Relaxed crystal structures

Dy11Mn12C18 (I-43m), relaxed in r2SCAN:
{"group": "I-43m", "cell": {"a": 10.201}, "sites": [["Dy", "2a", 0, 0, 0], ["Dy", "8c", 0.2052, 0.2052, 0.2052], ["Dy", "12d", 0.25, 0.5, 0], ["Mn", "24g", 0.0797, 0.0797, 0.7319], ["C", "12e", 0.4317, 0, 0], ["C", "24g", 0.243, 0.243, 0.4607]]}

DyMnB4 (Pbam), relaxed in r2SCAN:
{"group": "Pbam", "cell": {"a": 5.936, "b": 11.504, "c": 3.4}, "sites": [["Dy", "4g", 0.127, 0.1507, 0], ["Mn", "4g", 0.1328, 0.4138, 0], ["B", "4h", 0.2842, 0.3149, 0.5], ["B", "4h", 0.3627, 0.4678, 0.5], ["B", "4h", 0.3877, 0.0466, 0.5], ["B", "4h", 0.4764, 0.191, 0.5]]}

CaDy3Mn4B16 (Pm), relaxed in r2SCAN:
{"group": "Pm", "cell": {"a": 5.943, "b": 3.383, "c": 11.507, "beta": 89.96}, "sites": [["Ca", "1a", 0.1253, 0, 0.1512], ["Dy", "1a", 0.8731, 0, 0.8499], ["Dy", "1a", 0.373, 0, 0.6499], ["Dy", "1a", 0.6266, 0, 0.3493], ["Mn", "1a", 0.1309, 0, 0.4141], ["Mn", "1a", 0.8693, 0, 0.5871], ["Mn", "1a", 0.3686, 0, 0.9128], ["Mn", "1a", 0.6305, 0, 0.0861], ["B", "1b", 0.2826, 0.5, 0.3154], ["B", "1b", 0.7164, 0.5, 0.6847], ["B", "1b", 0.2162, 0.5, 0.8149], ["B", "1b", 0.783, 0.5, 0.1846], ["B", "1b", 0.3621, 0.5, 0.4676], ["B", "1b", 0.6379, 0.5, 0.5324], ["B", "1b", 0.1383, 0.5, 0.9668], ["B", "1b", 0.861, 0.5, 0.032], ["B", "1b", 0.387, 0.5, 0.0458], ["B", "1b", 0.6125, 0.5, 0.9536], ["B", "1b", 0.1124, 0.5, 0.5463], ["B", "1b", 0.8876, 0.5, 0.4537], ["B", "1b", 0.4766, 0.5, 0.1903], ["B", "1b", 0.5245, 0.5, 0.809], ["B", "1b", 0.0246, 0.5, 0.6906], ["B", "1b", 0.9759, 0.5, 0.3096]]}

NaDy3Mn4B16 (Pm), relaxed in r2SCAN:
{"group": "Pm", "cell": {"a": 5.93, "b": 3.356, "c": 11.473, "beta": 89.86}, "sites": [["Na", "1a", 0.124, 0, 0.1509], ["Dy", "1a", 0.8729, 0, 0.8511], ["Dy", "1a", 0.3731, 0, 0.65], ["Dy", "1a", 0.6276, 0, 0.3466], ["Mn", "1a", 0.1317, 0, 0.412], ["Mn", "1a", 0.87, 0, 0.5868], ["Mn", "1a", 0.3666, 0, 0.9142], ["Mn", "1a", 0.6293, 0, 0.0861], ["B", "1b", 0.2831, 0.5, 0.3134], ["B", "1b", 0.7163, 0.5, 0.6844], ["B", "1b", 0.2161, 0.5, 0.8156], ["B", "1b", 0.7857, 0.5, 0.1838], ["B", "1b", 0.3626, 0.5, 0.4667], ["B", "1b", 0.6385, 0.5, 0.5317], ["B", "1b", 0.137, 0.5, 0.9677], ["B", "1b", 0.8614, 0.5, 0.0326], ["B", "1b", 0.3833, 0.5, 0.0469], ["B", "1b", 0.611, 0.5, 0.9542], ["B", "1b", 0.1129, 0.5, 0.5456], ["B", "1b", 0.8892, 0.5, 0.4527], ["B", "1b", 0.4768, 0.5, 0.1898], ["B", "1b", 0.5243, 0.5, 0.8097], ["B", "1b", 0.0248, 0.5, 0.6903], ["B", "1b", 0.9776, 0.5, 0.3071]]}

Dy4VMn3B16 (Pm), relaxed in r2SCAN:
{"group": "Pm", "cell": {"a": 5.93, "b": 3.417, "c": 11.477, "beta": 89.86}, "sites": [["Dy", "1a", 0.126, 0, 0.15], ["Dy", "1a", 0.8738, 0, 0.8489], ["Dy", "1a", 0.3756, 0, 0.6506], ["Dy", "1a", 0.6258, 0, 0.3497], ["V", "1a", 0.1243, 0, 0.4193], ["Mn", "1a", 0.8771, 0, 0.5815], ["Mn", "1a", 0.3693, 0, 0.9126], ["Mn", "1a", 0.6305, 0, 0.0849], ["B", "1b", 0.2842, 0.5, 0.3144], ["B", "1b", 0.7207, 0.5, 0.6827], ["B", "1b", 0.2172, 0.5, 0.8146], ["B", "1b", 0.7821, 0.5, 0.1843], ["B", "1b", 0.3647, 0.5, 0.469], ["B", "1b", 0.6389, 0.5, 0.5337], ["B", "1b", 0.1381, 0.5, 0.9672], ["B", "1b", 0.862, 0.5, 0.0319], ["B", "1b", 0.3871, 0.5, 0.046], ["B", "1b", 0.6131, 0.5, 0.9528], ["B", "1b", 0.1101, 0.5, 0.5486], ["B", "1b", 0.8841, 0.5, 0.4559], ["B", "1b", 0.4756, 0.5, 0.1906], ["B", "1b", 0.5257, 0.5, 0.8082], ["B", "1b", 0.0227, 0.5, 0.6907], ["B", "1b", 0.9739, 0.5, 0.3085]]}

Dy2Mn2BeB7 (Pmc21), relaxed in r2SCAN:
{"group": "Pmc2_1", "cell": {"a": 3.379, "b": 6.044, "c": 11.726}, "sites": [["Dy", "2a", 0, 0.878, 0.151], ["Dy", "2a", 0, 0.6268, 0.8496], ["Mn", "2a", 0, 0.8699, 0.4176], ["Mn", "2a", 0, 0.6112, 0.5863], ["Be", "2b", 0.5, 0.0315, 0.3153], ["B", "2b", 0.5, 0.4658, 0.6862], ["B", "2b", 0.5, 0.1081, 0.4761], ["B", "2b", 0.5, 0.382, 0.5356], ["B", "2b", 0.5, 0.1442, 0.0465], ["B", "2b", 0.5, 0.3705, 0.9551], ["B", "2b", 0.5, 0.2391, 0.1862], ["B", "2b", 0.5, 0.2914, 0.8115]]}

CaDy3CrMn3B16 (Pm), relaxed in r2SCAN:
{"group": "Pm", "cell": {"a": 5.945, "b": 3.408, "c": 11.506, "beta": 89.86}, "sites": [["Ca", "1a", 0.1245, 0, 0.1503], ["Dy", "1a", 0.8736, 0, 0.8506], ["Dy", "1a", 0.3747, 0, 0.6521], ["Dy", "1a", 0.6256, 0, 0.3476], ["Mn", "1a", 0.1287, 0, 0.4162], ["Cr", "1a", 0.8719, 0, 0.5841], ["Mn", "1a", 0.3685, 0, 0.913], ["Mn", "1a", 0.6303, 0, 0.0867], ["B", "1b", 0.2819, 0.5, 0.316], ["B", "1b", 0.7167, 0.5, 0.6849], ["B", "1b", 0.2161, 0.5, 0.8149], ["B", "1b", 0.7828, 0.5, 0.1847], ["B", "1b", 0.3627, 0.5, 0.4684], ["B", "1b", 0.6373, 0.5, 0.5319], ["B", "1b", 0.1382, 0.5, 0.9667], ["B", "1b", 0.8609, 0.5, 0.0323], ["B", "1b", 0.3866, 0.5, 0.046], ["B", "1b", 0.6127, 0.5, 0.9537], ["B", "1b", 0.113, 0.5, 0.5466], ["B", "1b", 0.887, 0.5, 0.4533], ["B", "1b", 0.476, 0.5, 0.1907], ["B", "1b", 0.5249, 0.5, 0.809], ["B", "1b", 0.0251, 0.5, 0.6908], ["B", "1b", 0.9749, 0.5, 0.3095]]}

DyMnNi4 (F-43m), relaxed in r2SCAN:
{"group": "F-43m", "cell": {"a": 6.869}, "sites": [["Dy", "4a", 0, 0, 0], ["Mn", "4c", 0.25, 0.25, 0.25], ["Ni", "16e", 0.6239, 0.6239, 0.6239]]}

CaDy3WMn3B16 (Pm), relaxed in r2SCAN:
{"group": "Pm", "cell": {"a": 5.966, "b": 3.432, "c": 11.551, "beta": 89.88}, "sites": [["Ca", "1a", 0.1248, 0, 0.1501], ["Dy", "1a", 0.8737, 0, 0.8532], ["Dy", "1a", 0.372, 0, 0.6521], ["Dy", "1a", 0.6243, 0, 0.3452], ["Mn", "1a", 0.1254, 0, 0.4179], ["W", "1a", 0.873, 0, 0.5816], ["Mn", "1a", 0.3687, 0, 0.9136], ["Mn", "1a", 0.6303, 0, 0.086], ["B", "1b", 0.2789, 0.5, 0.3156], ["B", "1b", 0.7113, 0.5, 0.688], ["B", "1b", 0.2173, 0.5, 0.8163], ["B", "1b", 0.7834, 0.5, 0.1835], ["B", "1b", 0.3615, 0.5, 0.4637], ["B", "1b", 0.6307, 0.5, 0.5279], ["B", "1b", 0.1388, 0.5, 0.9673], ["B", "1b", 0.8602, 0.5, 0.032], ["B", "1b", 0.3866, 0.5, 0.0463], ["B", "1b", 0.6123, 0.5, 0.9539], ["B", "1b", 0.1197, 0.5, 0.542], ["B", "1b", 0.8916, 0.5, 0.4474], ["B", "1b", 0.4761, 0.5, 0.1901], ["B", "1b", 0.5227, 0.5, 0.8101], ["B", "1b", 0.0292, 0.5, 0.6932], ["B", "1b", 0.9788, 0.5, 0.3068]]}

Dy4CrMn3BeB15 (Pm), relaxed in r2SCAN:
{"group": "Pm", "cell": {"a": 5.985, "b": 3.403, "c": 11.611, "beta": 89.49}, "sites": [["Dy", "1a", 0.127, 0, 0.1503], ["Dy", "1a", 0.8756, 0, 0.8498], ["Dy", "1a", 0.3793, 0, 0.6538], ["Dy", "1a", 0.6286, 0, 0.3516], ["Mn", "1a", 0.1356, 0, 0.4205], ["Cr", "1a", 0.8767, 0, 0.5863], ["Mn", "1a", 0.3693, 0, 0.9125], ["Mn", "1a", 0.6248, 0, 0.0837], ["B", "1b", 0.2854, 0.5, 0.3183], ["B", "1b", 0.7201, 0.5, 0.6862], ["B", "1b", 0.2196, 0.5, 0.8147], ["Be", "1b", 0.7845, 0.5, 0.1868], ["B", "1b", 0.3684, 0.5, 0.4712], ["B", "1b", 0.6424, 0.5, 0.5344], ["B", "1b", 0.1385, 0.5, 0.9652], ["B", "1b", 0.8636, 0.5, 0.0253], ["B", "1b", 0.3846, 0.5, 0.0462], ["B", "1b", 0.6122, 0.5, 0.9531], ["B", "1b", 0.1183, 0.5, 0.5494], ["B", "1b", 0.8926, 0.5, 0.4576], ["B", "1b", 0.461, 0.5, 0.1916], ["B", "1b", 0.5254, 0.5, 0.8092], ["B", "1b", 0.029, 0.5, 0.6923], ["B", "1b", 0.9878, 0.5, 0.3173]]}

Dy4VMn3BeB15 (Pm), relaxed in r2SCAN:
{"group": "Pm", "cell": {"a": 5.985, "b": 3.418, "c": 11.601, "beta": 89.44}, "sites": [["Dy", "1a", 0.127, 0, 0.151], ["Dy", "1a", 0.8749, 0, 0.8481], ["Dy", "1a", 0.3788, 0, 0.6521], ["Dy", "1a", 0.6272, 0, 0.3514], ["Mn", "1a", 0.1317, 0, 0.421], ["V", "1a", 0.8791, 0, 0.5832], ["Mn", "1a", 0.3685, 0, 0.9134], ["Mn", "1a", 0.6253, 0, 0.0829], ["B", "1b", 0.2844, 0.5, 0.3184], ["B", "1b", 0.7184, 0.5, 0.6861], ["B", "1b", 0.2203, 0.5, 0.8144], ["Be", "1b", 0.784, 0.5, 0.1859], ["B", "1b", 0.3672, 0.5, 0.4688], ["B", "1b", 0.641, 0.5, 0.5329], ["B", "1b", 0.1383, 0.5, 0.9646], ["B", "1b", 0.8629, 0.5, 0.024], ["B", "1b", 0.3842, 0.5, 0.0458], ["B", "1b", 0.6114, 0.5, 0.9523], ["B", "1b", 0.1201, 0.5, 0.547], ["B", "1b", 0.8944, 0.5, 0.4551], ["B", "1b", 0.4606, 0.5, 0.1906], ["B", "1b", 0.524, 0.5, 0.8086], ["B", "1b", 0.029, 0.5, 0.6918], ["B", "1b", 0.9895, 0.5, 0.316]]}

CaDy3CrMn3B16 (Pm), relaxed in r2SCAN:
{"group": "Pm", "cell": {"a": 7.309, "b": 3.402, "c": 9.366, "beta": 89.98}, "sites": [["Ca", "1a", 0.0002, 0, 0.3036], ["Dy", "1a", 0.0003, 0, 0.696], ["Dy", "1a", 0.4988, 0, 0.8], ["Dy", "1a", 0.4986, 0, 0.2], ["Cr", "1a", 0.1674, 0, -0.0002], ["Mn", "1a", 0.832, 0, -0.0003], ["Mn", "1a", 0.3266, 0, 0.5007], ["Mn", "1a", 0.674, 0, 0.5005], ["B", "1b", 0.3719, 0.5, 0], ["B", "1b", 0.6295, 0.5, 0], ["B", "1b", 0.1279, 0.5, 0.5], ["B", "1b", 0.8726, 0.5, 0.5], ["B", "1b", -0.0003, 0.5, 0.0909], ["B", "1b", -0.0001, 0.5, 0.9084], ["B", "1b", 0.5001, 0.5, 0.5914], ["B", "1b", 0.5, 0.5, 0.4095], ["B", "1b", 0.2226, 0.5, 0.1567], ["B", "1b", 0.7776, 0.5, 0.1562], ["B", "1b", 0.2221, 0.5, 0.8428], ["B", "1b", 0.7783, 0.5, 0.8431], ["B", "1b", 0.7227, 0.5, 0.6564], ["B", "1b", 0.2772, 0.5, 0.6564], ["B", "1b", 0.7226, 0.5, 0.3441], ["B", "1b", 0.2774, 0.5, 0.3443]]}
